Relaxed surfaces of Bi6SeO12 (R-3)

Miller indices refer to the conventional cell with roughly a = 10.4 Å, c = 9.4 Å. A slab's termination, or an adsorbate's site, needn't be the most stable one. Unless it was free, the lattice is the bulk crystal's, which may come from another functional.

A (11-20) slab (24 Bi, 48 O and 4 Se atoms), relaxed in r2SCAN+rVV10 with the first 26 atoms held:
76
Lattice="6.6986 0 0 -2.5135 8.1602 0 0 0 34.417" pbc="T T F"
Bi 2.087 5.888 13.881
O 5.427 0.038 13.987
O 0.498 4.322 14.174
Se -1.257 4.08 14.628
O 3.687 3.838 15.081
O -1.242 8.122 15.268
Bi 2.098 2.272 15.374
O -0.725 2.665 15.657
O 1.696 6.615 15.893
Bi 5.543 0.505 16.117
O -1.089 5.136 16.111
O 3.476 1.039 16.534
Bi -0.208 7.065 16.863
Bi 3.136 5.175 17.554
O 1.966 3.041 17.883
Bi -0.101 3.575 18.3
O 4.017 7.104 18.306
O 1.232 5.625 18.524
O 6.167 1.415 18.76
Bi 3.344 1.808 19.043
O 4.171 4.118 19.149
O 1.755 0.242 19.336
Se 0 0 19.789
O 2.43 7.918 20.243
O 0.015 4.042 20.43
Bi 0.841 6.352 20.536
Bi 3.024 5.276 7.427
O 1.909 3.027 7.646
Bi -0.118 3.464 8.062
O 1.145 5.598 8.236
O 3.853 7.114 8.167
O 6.06 1.425 8.646
Bi 3.159 1.666 8.72
O 4.11 4.18 8.829
O 1.639 0.188 9.222
Se 4.057 8.142 9.595
O -0.081 3.964 10.099
O 2.266 7.931 10.077
Bi 0.708 6.339 10.235
O 2.878 2.464 10.647
O 4.554 6.726 10.664
Bi 4.192 4.548 10.975
O 0.032 1.014 11.118
O 2.123 5.064 11.362
Bi 0.991 2.962 11.76
Bi 4.378 1.07 12.377
O 0.71 7.137 12.718
Bi -1.387 7.653 13.14
O 5.292 3.021 13.154
O 2.423 1.593 13.332
O 4.908 5.484 13.591
O -1.979 6.757 20.826
O 3.019 2.487 21.085
O 0.15 1.059 21.263
Bi 4.315 4.587 21.277
O 2.218 5.104 21.699
Bi 1.064 3.01 22.04
Bi 4.451 1.118 22.657
O 0.806 7.176 23.055
O 5.409 3.066 23.299
Bi -1.263 7.692 23.442
O 2.564 1.616 23.77
O -1.625 5.514 23.753
Bi 2.221 5.901 24.182
O 5.523 0.116 24.318
O 0.663 4.309 24.34
Se -1.128 4.098 24.822
O 3.803 3.892 25.194
O -1.181 8.06 25.588
Bi 2.283 2.414 25.697
O -0.618 2.655 25.771
O -0.925 5.127 26.25
O 1.783 6.642 26.181
Bi 5.56 0.616 26.355
O 3.533 1.053 26.771
Bi -0.096 6.964 26.99
